Relaxed structures: BaZnOS

In BaZnOS, every S atom was replaced by Se or Te. Each began in the structure of BaZnOS, and the atoms and the lattice relaxed within its symmetry.

BaZnOS (P63mc), relaxed in SCAN+rVV10 (VASP):
{"group": "P6_3mc", "cell": {"a": 4.032, "c": 11.995}, "sites": [["Ba", "2b", "1/3", "2/3", 0.0009], ["O", "2a", 0, 0, 0.0752], ["S", "2b", "1/3", "2/3", 0.296], ["Zn", "2a", 0, 0, 0.2327]]}

BaZnOS (P63mc), relaxed in r2SCAN+D3(BJ) (our DFT code):
{"group": "P6_3mc", "cell": {"a": 4.037, "c": 11.988}, "sites": [["Ba", "2b", "1/3", "2/3", 0.0008], ["O", "2a", 0, 0, 0.0753], ["S", "2b", "1/3", "2/3", 0.2964], ["Zn", "2a", 0, 0, 0.2323]]}

BaZnOSe (P63mc), relaxed in PBEsol (our DFT code):
{"group": "P6_3mc", "cell": {"a": 4.13, "c": 12.09}, "sites": [["Ba", "2b", "1/3", "2/3", 0.007], ["O", "2a", 0, 0, 0.0716], ["Se", "2b", "1/3", "2/3", 0.2986], ["Zn", "2a", 0, 0, 0.2276]]}

BaZnOSe (P63mc), relaxed in SCAN+rVV10 (VASP):
{"group": "P6_3mc", "cell": {"a": 4.142, "c": 12.184}, "sites": [["Ba", "2b", "1/3", "2/3", 0.0067], ["O", "2a", 0, 0, 0.0726], ["Se", "2b", "1/3", "2/3", 0.2979], ["Zn", "2a", 0, 0, 0.2277]]}

BaZnOSe (P63mc), relaxed in r2SCAN+D3(BJ) (our DFT code):
{"group": "P6_3mc", "cell": {"a": 4.145, "c": 12.181}, "sites": [["Ba", "2b", "1/3", "2/3", 0.0063], ["O", "2a", 0, 0, 0.0729], ["Se", "2b", "1/3", "2/3", 0.2981], ["Zn", "2a", 0, 0, 0.2275]]}

BaZnOTe (P63mc), relaxed in SCAN+rVV10 (VASP):
{"group": "P6_3mc", "cell": {"a": 4.3, "c": 12.711}, "sites": [["Ba", "2b", "1/3", "2/3", 0.0159], ["O", "2a", 0, 0, 0.0701], ["Te", "2b", "1/3", "2/3", 0.2998], ["Zn", "2a", 0, 0, 0.2191]]}

BaZnOTe (P63mc), relaxed in r2SCAN+D3(BJ) (our DFT code):
{"group": "P6_3mc", "cell": {"a": 4.301, "c": 12.709}, "sites": [["Ba", "2b", "1/3", "2/3", 0.0154], ["O", "2a", 0, 0, 0.0704], ["Te", "2b", "1/3", "2/3", 0.3001], ["Zn", "2a", 0, 0, 0.219]]}

BaZnOSe (P63mc), held on the lattice of BaZnOS, relaxed in r2SCAN (our DFT code):
{"group": "P6_3mc", "cell": {"a": 4.056, "c": 12.052}, "sites": [["Ba", "2b", "1/3", "2/3", 0.0041], ["O", "2a", 0, 0, 0.073], ["Se", "2b", "1/3", "2/3", 0.2992], ["Zn", "2a", 0, 0, 0.2285]]}

BaZnOSe (P63mc), held on the lattice of BaZnOS, relaxed in PBEsol (our DFT code):
{"group": "P6_3mc", "cell": {"a": 4.023, "c": 11.884}, "sites": [["Ba", "2b", "1/3", "2/3", 0.0039], ["O", "2a", 0, 0, 0.0715], ["Se", "2b", "1/3", "2/3", 0.3003], ["Zn", "2a", 0, 0, 0.2291]]}

BaZnOSe (P63mc), held on the lattice of BaZnOS, relaxed in SCAN+rVV10 (VASP):
{"group": "P6_3mc", "cell": {"a": 4.032, "c": 11.994}, "sites": [["Ba", "2b", "1/3", "2/3", 0.0036], ["O", "2a", 0, 0, 0.0727], ["Se", "2b", "1/3", "2/3", 0.299], ["Zn", "2a", 0, 0, 0.2294]]}

BaZnOSe (P63mc), held on the lattice of BaZnOS, relaxed in r2SCAN+D3(BJ) (our DFT code):
{"group": "P6_3mc", "cell": {"a": 4.037, "c": 11.989}, "sites": [["Ba", "2b", "1/3", "2/3", 0.0036], ["O", "2a", 0, 0, 0.0729], ["Se", "2b", "1/3", "2/3", 0.2995], ["Zn", "2a", 0, 0, 0.2289]]}
